Relaxed structures from a DFT study of a neutral P atom on As's site in clean GaAs(001)-β2(2×4)

They can include metastable forms and reference structures, such as a clean host or a free molecule. Learned potentials proposed many of the starting structures, and made any amorphous part.

A slab (As87Ga76H24P), relaxed in r2SCAN+rVV10 with the first 56 atoms held:
188
Lattice="15.9741 0 0 0 15.9741 0 0 0 27.5" pbc="T T F"
H 0.833 0 6
H 3.16 0 6
H 7.154 0 6
H 8.82 0 6
H 11.147 0 6
H 15.141 0 6
H 3.16 3.994 6
H 4.827 3.994 6
H 7.154 3.994 6
H 11.147 3.994 6
H 12.814 3.994 6
H 15.141 3.994 6
H 0.833 7.987 6
H 3.16 7.987 6
H 7.154 7.987 6
H 8.82 7.987 6
H 11.147 7.987 6
H 15.141 7.987 6
H 3.16 11.981 6
H 4.827 11.981 6
H 7.154 11.981 6
H 11.147 11.981 6
H 12.814 11.981 6
H 15.141 11.981 6
As 1.997 0 6.994
As 5.99 0 6.994
As 9.984 0 6.994
As 13.977 0 6.994
As 1.997 3.994 6.994
As 5.99 3.994 6.994
As 9.984 3.994 6.994
As 13.977 3.994 6.994
As 1.997 7.987 6.994
As 5.99 7.987 6.994
As 9.984 7.987 6.994
As 13.977 7.987 6.994
As 1.997 11.981 6.994
As 5.99 11.981 6.994
As 9.984 11.981 6.994
As 13.977 11.981 6.994
Ga 1.997 1.997 8.406
Ga 5.99 1.997 8.406
Ga 9.984 1.997 8.406
Ga 13.977 1.997 8.406
Ga 1.997 5.99 8.406
Ga 5.99 5.99 8.406
Ga 9.984 5.99 8.406
Ga 13.977 5.99 8.406
Ga 1.997 9.984 8.406
Ga 5.99 9.984 8.406
Ga 9.984 9.984 8.406
Ga 13.977 9.984 8.406
Ga 1.997 13.977 8.406
Ga 5.99 13.977 8.406
Ga 9.984 13.977 8.406
Ga 13.977 13.977 8.406
As 0.019 2.019 9.82
As 4.008 1.956 9.827
As 8.018 2.033 9.835
As 11.997 1.961 9.828
As 0.019 5.965 9.81
As 4.016 6.033 9.806
As 8.009 5.951 9.814
As 11.995 6.027 9.816
As 4.008 9.944 9.827
As 12.001 9.94 9.82
As 0.02 10.007 9.821
As 8.013 10.011 9.827
As 8.004 13.948 9.807
As 0.02 13.951 9.81
As 4.015 14.02 9.807
As 12 14.024 9.81
Ga 0.092 3.998 11.236
Ga 4.046 4.008 11.18
Ga 11.99 4.001 11.204
Ga 0.049 7.98 11.22
Ga 8.05 7.969 11.207
Ga 0.1 11.985 11.239
Ga 4.037 11.996 11.182
Ga 8.102 11.994 11.249
Ga 12.039 11.988 11.17
Ga 0.048 15.966 11.221
Ga 8.051 15.962 11.209
Ga 8.151 4.007 11.277
Ga 4.092 7.974 11.278
Ga 12.09 7.979 11.28
Ga 4.092 15.96 11.278
Ga 12.089 15.971 11.281
As 2.076 4.026 12.634
As 6.071 3.993 12.58
P 10.091 4.023 12.627
As 14.025 4.011 12.581
As 10.05 7.939 12.643
As 2.059 7.954 12.649
As 2.076 12.013 12.64
As 6.053 11.98 12.583
As 10.094 12.013 12.637
As 14.04 11.999 12.584
As 10.051 15.96 12.648
As 6.086 7.982 12.673
As 14.07 7.967 12.697
As 2.059 15.941 12.65
As 6.086 15.972 12.674
As 14.07 15.956 12.698
Ga 10.037 2.067 13.946
Ga 2.098 2.013 13.987
Ga 6.066 2.033 14.033
Ga 14.053 2.047 14.018
Ga 6.065 5.949 14.033
Ga 2.097 9.998 13.989
Ga 6.065 10.016 14.033
Ga 10.034 9.99 13.983
Ga 14.052 10.03 14.017
Ga 6.065 13.941 14.033
Ga 10.124 5.917 14.075
Ga 14.053 5.935 14.089
Ga 2.005 5.97 14.124
Ga 14.053 13.926 14.09
Ga 2.004 13.959 14.128
Ga 10.128 13.968 14.122
As 0.121 2.047 15.365
As 4.069 2.047 15.431
As 12.003 2.042 15.351
As 8.075 2.066 15.413
As 4.065 5.934 15.446
As 8.077 5.916 15.428
As 0.12 10.032 15.366
As 4.069 10.032 15.432
As 8.065 10.041 15.427
As 12.01 10.018 15.362
As 4.066 13.923 15.448
As 8.068 13.915 15.442
As 12.112 5.949 15.579
As 0.007 5.952 15.599
As 0.005 13.939 15.603
As 12.125 13.946 15.598
Ga 4.055 0.002 16.739
Ga 8.086 0.009 16.713
Ga 4.056 7.986 16.739
Ga 8.088 7.98 16.714
Ga 12.289 0.124 16.812
Ga 15.807 0.122 16.816
Ga 12.291 8.095 16.811
Ga 15.81 8.104 16.815
Ga 12.218 3.87 16.961
Ga 15.892 3.871 16.978
Ga 4.119 3.987 16.952
Ga 8.018 3.987 16.953
Ga 12.216 11.853 16.968
Ga 15.889 11.855 16.98
Ga 4.12 11.974 16.951
Ga 8.02 11.975 16.955
As 1.965 0.015 18.089
As 6.077 0.008 18.059
As 10.161 0.016 18.08
As 1.967 8 18.088
As 6.079 7.982 18.059
As 10.163 7.998 18.081
As 14.047 0.709 18.418
As 2.083 3.981 18.393
As 10.057 3.981 18.388
As 14.05 8.679 18.42
As 2.083 11.967 18.392
As 10.057 11.968 18.391
As 14.048 3.234 18.486
As 6.07 3.983 18.493
As 14.048 11.206 18.487
As 6.07 11.97 18.492
Ga 2.667 6.13 19.436
Ga 9.473 6.128 19.433
Ga 2.667 14.118 19.434
Ga 9.474 14.118 19.432
Ga 2.685 1.854 19.463
Ga 9.455 1.857 19.462
Ga 2.687 9.841 19.462
Ga 9.457 9.84 19.46
Ga 6.074 1.777 19.728
Ga 6.075 6.195 19.712
Ga 6.078 9.76 19.723
Ga 6.078 14.186 19.706
As 4.137 1.238 21.247
As 4.13 6.718 21.224
As 8.019 6.717 21.228
As 4.141 9.224 21.243
As 8.012 9.224 21.249
As 4.133 14.707 21.22
As 8.018 14.707 21.227
As 8.011 1.239 21.25

A slab (As87Ga76H24P), relaxed in r2SCAN+rVV10 with the first 56 atoms held:
188
Lattice="15.9741 0 0 0 15.9741 0 0 0 27.5" pbc="T T F"
H 0.833 0 6
H 3.16 0 6
H 7.154 0 6
H 8.82 0 6
H 11.147 0 6
H 15.141 0 6
H 3.16 3.994 6
H 4.827 3.994 6
H 7.154 3.994 6
H 11.147 3.994 6
H 12.814 3.994 6
H 15.141 3.994 6
H 0.833 7.987 6
H 3.16 7.987 6
H 7.154 7.987 6
H 8.82 7.987 6
H 11.147 7.987 6
H 15.141 7.987 6
H 3.16 11.981 6
H 4.827 11.981 6
H 7.154 11.981 6
H 11.147 11.981 6
H 12.814 11.981 6
H 15.141 11.981 6
As 1.997 0 6.994
As 5.99 0 6.994
As 9.984 0 6.994
As 13.977 0 6.994
As 1.997 3.994 6.994
As 5.99 3.994 6.994
As 9.984 3.994 6.994
As 13.977 3.994 6.994
As 1.997 7.987 6.994
As 5.99 7.987 6.994
As 9.984 7.987 6.994
As 13.977 7.987 6.994
As 1.997 11.981 6.994
As 5.99 11.981 6.994
As 9.984 11.981 6.994
As 13.977 11.981 6.994
Ga 1.997 1.997 8.406
Ga 5.99 1.997 8.406
Ga 9.984 1.997 8.406
Ga 13.977 1.997 8.406
Ga 1.997 5.99 8.406
Ga 5.99 5.99 8.406
Ga 9.984 5.99 8.406
Ga 13.977 5.99 8.406
Ga 1.997 9.984 8.406
Ga 5.99 9.984 8.406
Ga 9.984 9.984 8.406
Ga 13.977 9.984 8.406
Ga 1.997 13.977 8.406
Ga 5.99 13.977 8.406
Ga 9.984 13.977 8.406
Ga 13.977 13.977 8.406
As 0.019 2.021 9.821
As 4.008 1.957 9.827
As 8.013 2.024 9.828
As 12.001 1.953 9.821
As 0.016 5.972 9.816
As 4.015 6.031 9.806
As 8.004 5.959 9.807
As 12.004 6.045 9.816
As 4.007 9.945 9.827
As 12.006 9.932 9.828
As 0.015 10 9.827
As 8.014 10.012 9.828
As 8.004 13.946 9.807
As 0.02 13.95 9.81
As 4.015 14.019 9.807
As 11.999 14.023 9.81
Ga 0.099 4.001 11.235
Ga 4.037 4.008 11.183
Ga 12.04 4.003 11.167
Ga 0.002 7.979 11.25
Ga 8.058 7.971 11.21
Ga 0.099 11.983 11.236
Ga 4.037 11.996 11.183
Ga 12.041 11.985 11.168
Ga 0.049 15.966 11.219
Ga 8.049 15.958 11.212
Ga 8.103 4.006 11.25
Ga 4.083 7.973 11.275
Ga 12.137 7.981 11.31
Ga 8.103 11.994 11.251
Ga 4.092 15.96 11.277
Ga 12.09 15.968 11.283
As 2.074 4.028 12.638
As 6.054 3.993 12.584
As 10.096 4.027 12.637
As 14.04 4.029 12.582
As 2.044 7.955 12.647
As 10.067 7.954 12.646
As 2.074 12.012 12.639
As 6.054 11.98 12.584
As 10.096 12.011 12.638
As 14.04 11.98 12.583
As 2.059 15.941 12.649
As 10.05 15.941 12.649
As 6.085 7.983 12.671
P 14.069 7.969 12.681
As 6.085 15.97 12.675
As 14.071 15.955 12.698
Ga 2.098 2.013 13.986
Ga 6.065 2.03 14.035
Ga 10.033 2.013 13.985
Ga 14.051 2.054 14.014
Ga 6.066 5.954 14.033
Ga 14.053 5.998 14.045
Ga 2.097 9.996 13.989
Ga 6.065 10.015 14.034
Ga 10.035 9.996 13.988
Ga 14.052 9.972 13.973
Ga 6.066 13.939 14.035
Ga 2.005 5.976 14.125
Ga 10.128 5.975 14.124
Ga 14.052 13.915 14.087
Ga 2.005 13.958 14.125
Ga 10.128 13.958 14.125
As 0.108 10.021 15.348
As 12.024 10.006 15.35
As 0.119 2.047 15.361
As 4.068 2.047 15.432
As 12.012 2.031 15.363
As 8.064 2.057 15.43
As 4.066 5.937 15.446
As 8.068 5.927 15.445
As 4.068 10.032 15.432
As 8.064 10.042 15.43
As 4.065 13.922 15.447
As 8.067 13.913 15.446
As 12.137 5.97 15.582
As 15.97 5.965 15.581
As 0.005 13.94 15.598
As 12.127 13.945 15.599
Ga 4.054 0.001 16.739
Ga 8.079 0.001 16.727
Ga 4.055 7.988 16.741
Ga 8.079 7.988 16.728
Ga 12.302 0.119 16.826
Ga 15.806 0.123 16.814
Ga 12.298 8.103 16.826
Ga 15.81 8.108 16.815
Ga 12.225 3.876 16.954
Ga 15.884 3.88 16.963
Ga 4.119 3.989 16.951
Ga 8.017 3.989 16.959
Ga 12.226 11.847 16.955
Ga 15.882 11.851 16.963
Ga 4.119 11.973 16.951
Ga 8.017 11.973 16.959
As 1.963 0.014 18.084
As 6.07 0.002 18.066
As 10.165 0.014 18.081
As 1.965 8.001 18.087
As 6.07 7.989 18.069
As 10.164 8.001 18.085
As 14.058 0.713 18.429
As 2.077 3.985 18.384
As 10.062 3.985 18.386
As 14.058 8.689 18.429
As 2.076 11.964 18.384
As 10.062 11.964 18.386
As 14.052 3.24 18.483
As 6.066 3.984 18.496
As 14.052 11.214 18.486
As 6.066 11.969 18.496
Ga 2.662 6.13 19.435
Ga 9.472 6.13 19.435
Ga 2.659 14.115 19.429
Ga 9.475 14.115 19.429
Ga 2.677 1.857 19.457
Ga 9.458 1.858 19.458
Ga 2.681 9.842 19.462
Ga 9.454 9.842 19.463
Ga 6.069 1.777 19.73
Ga 6.069 6.196 19.717
Ga 6.069 9.763 19.733
Ga 6.069 14.184 19.714
As 4.127 1.239 21.243
As 8.009 1.239 21.246
As 4.122 6.719 21.227
As 8.015 6.718 21.229
As 4.129 9.225 21.249
As 4.12 14.707 21.221
As 8.017 14.706 21.223
As 8.008 9.225 21.251

A slab (As87Ga76H24P), relaxed in r2SCAN+rVV10 with the first 56 atoms held:
188
Lattice="15.9741 0 0 0 15.9741 0 0 0 27.5" pbc="T T F"
H 0.833 0 6
H 3.16 0 6
H 7.154 0 6
H 8.82 0 6
H 11.147 0 6
H 15.141 0 6
H 3.16 3.994 6
H 4.827 3.994 6
H 7.154 3.994 6
H 11.147 3.994 6
H 12.814 3.994 6
H 15.141 3.994 6
H 0.833 7.987 6
H 3.16 7.987 6
H 7.154 7.987 6
H 8.82 7.987 6
H 11.147 7.987 6
H 15.141 7.987 6
H 3.16 11.981 6
H 4.827 11.981 6
H 7.154 11.981 6
H 11.147 11.981 6
H 12.814 11.981 6
H 15.141 11.981 6
As 1.997 0 6.994
As 5.99 0 6.994
As 9.984 0 6.994
As 13.977 0 6.994
As 1.997 3.994 6.994
As 5.99 3.994 6.994
As 9.984 3.994 6.994
As 13.977 3.994 6.994
As 1.997 7.987 6.994
As 5.99 7.987 6.994
As 9.984 7.987 6.994
As 13.977 7.987 6.994
As 1.997 11.981 6.994
As 5.99 11.981 6.994
As 9.984 11.981 6.994
As 13.977 11.981 6.994
Ga 1.997 1.997 8.406
Ga 5.99 1.997 8.406
Ga 9.984 1.997 8.406
Ga 13.977 1.997 8.406
Ga 1.997 5.99 8.406
Ga 5.99 5.99 8.406
Ga 9.984 5.99 8.406
Ga 13.977 5.99 8.406
Ga 1.997 9.984 8.406
Ga 5.99 9.984 8.406
Ga 9.984 9.984 8.406
Ga 13.977 9.984 8.406
Ga 1.997 13.977 8.406
Ga 5.99 13.977 8.406
Ga 9.984 13.977 8.406
Ga 13.977 13.977 8.406
As 0.014 2.028 9.827
As 4.007 1.955 9.827
As 8.014 2.023 9.828
As 12.007 1.963 9.829
As 0.015 5.956 9.816
As 4.015 6.034 9.806
As 8.004 5.961 9.807
As 12.005 6.025 9.818
As 4.008 9.944 9.827
As 12.001 9.939 9.821
As 0.019 10.007 9.82
As 8.013 10.011 9.828
As 8.004 13.947 9.807
As 0.02 13.952 9.81
As 4.015 14.02 9.807
As 11.999 14.024 9.81
Ga 4.027 4.008 11.18
Ga 8.111 4.007 11.247
Ga 12.092 4.001 11.207
Ga 0.047 7.977 11.215
Ga 8.049 7.972 11.212
Ga 0.1 11.986 11.238
Ga 4.037 11.996 11.182
Ga 8.102 11.994 11.25
Ga 12.039 11.988 11.17
Ga 0.047 15.969 11.216
Ga 8.05 15.958 11.213
Ga 0.046 3.999 11.27
Ga 4.091 7.974 11.278
Ga 12.092 7.978 11.279
Ga 4.09 15.96 11.278
Ga 12.092 15.971 11.28
As 2.057 4.026 12.634
As 6.053 3.993 12.578
As 10.11 4.025 12.636
P 14.042 4.011 12.583
As 2.057 7.953 12.648
As 10.051 7.952 12.648
As 2.076 12.014 12.639
As 6.053 11.98 12.584
As 10.094 12.013 12.638
As 14.04 11.999 12.584
As 2.057 15.943 12.649
As 10.052 15.942 12.649
As 6.084 7.983 12.675
As 14.071 7.952 12.694
As 6.084 15.97 12.675
As 14.071 15.972 12.695
Ga 2.096 2.015 13.987
Ga 6.065 2.032 14.032
Ga 10.034 2.014 13.987
Ga 14.051 2.095 13.976
Ga 14.053 5.887 14.048
Ga 6.065 5.95 14.032
Ga 2.097 9.998 13.986
Ga 6.065 10.016 14.035
Ga 10.034 9.997 13.985
Ga 14.051 10.023 14.015
Ga 6.065 13.939 14.035
Ga 2.004 5.969 14.123
Ga 10.127 5.969 14.124
Ga 14.052 13.934 14.088
Ga 2.004 13.961 14.125
Ga 10.128 13.96 14.125
As 0.108 2.056 15.349
As 4.067 2.047 15.43
As 12.022 2.041 15.35
As 8.063 2.057 15.429
As 4.065 5.934 15.445
As 8.067 5.925 15.444
As 0.119 10.032 15.362
As 4.067 10.032 15.431
As 8.064 10.042 15.43
As 12.012 10.016 15.363
As 4.065 13.923 15.447
As 8.067 13.913 15.446
As 12.136 5.949 15.582
As 15.97 5.944 15.582
As 0.005 13.942 15.599
As 12.127 13.947 15.6
Ga 4.054 0.002 16.738
Ga 8.079 0.002 16.726
Ga 4.053 7.986 16.738
Ga 8.079 7.986 16.726
Ga 12.307 0.125 16.815
Ga 15.801 0.129 16.804
Ga 12.306 8.096 16.814
Ga 15.802 8.1 16.803
Ga 12.217 3.868 16.965
Ga 15.891 3.872 16.973
Ga 4.119 3.987 16.951
Ga 8.016 3.987 16.959
Ga 12.219 11.853 16.967
Ga 15.888 11.857 16.975
Ga 4.118 11.974 16.951
Ga 8.017 11.974 16.958
As 1.96 0.019 18.079
As 6.069 0.003 18.066
As 10.168 0.019 18.076
As 1.96 7.995 18.08
As 6.07 7.987 18.066
As 10.168 7.995 18.077
As 14.057 0.71 18.427
As 2.08 3.98 18.388
As 10.057 3.98 18.391
As 14.058 8.685 18.423
As 2.079 11.968 18.387
As 10.059 11.968 18.389
As 14.052 3.234 18.487
As 6.066 3.983 18.496
As 14.051 11.211 18.488
As 6.066 11.97 18.495
Ga 2.661 6.129 19.432
Ga 9.472 6.129 19.432
Ga 2.658 14.121 19.427
Ga 9.476 14.12 19.427
Ga 2.68 1.854 19.46
Ga 9.455 1.854 19.461
Ga 2.676 9.838 19.455
Ga 9.458 9.838 19.456
Ga 6.068 1.777 19.731
Ga 6.068 6.196 19.714
Ga 6.068 9.763 19.729
Ga 6.068 14.183 19.712
As 4.128 1.238 21.246
As 8.008 1.238 21.248
As 4.121 6.719 21.224
As 8.015 6.718 21.226
As 4.126 9.225 21.242
As 8.01 9.225 21.244
As 4.119 14.706 21.22
As 8.017 14.705 21.222
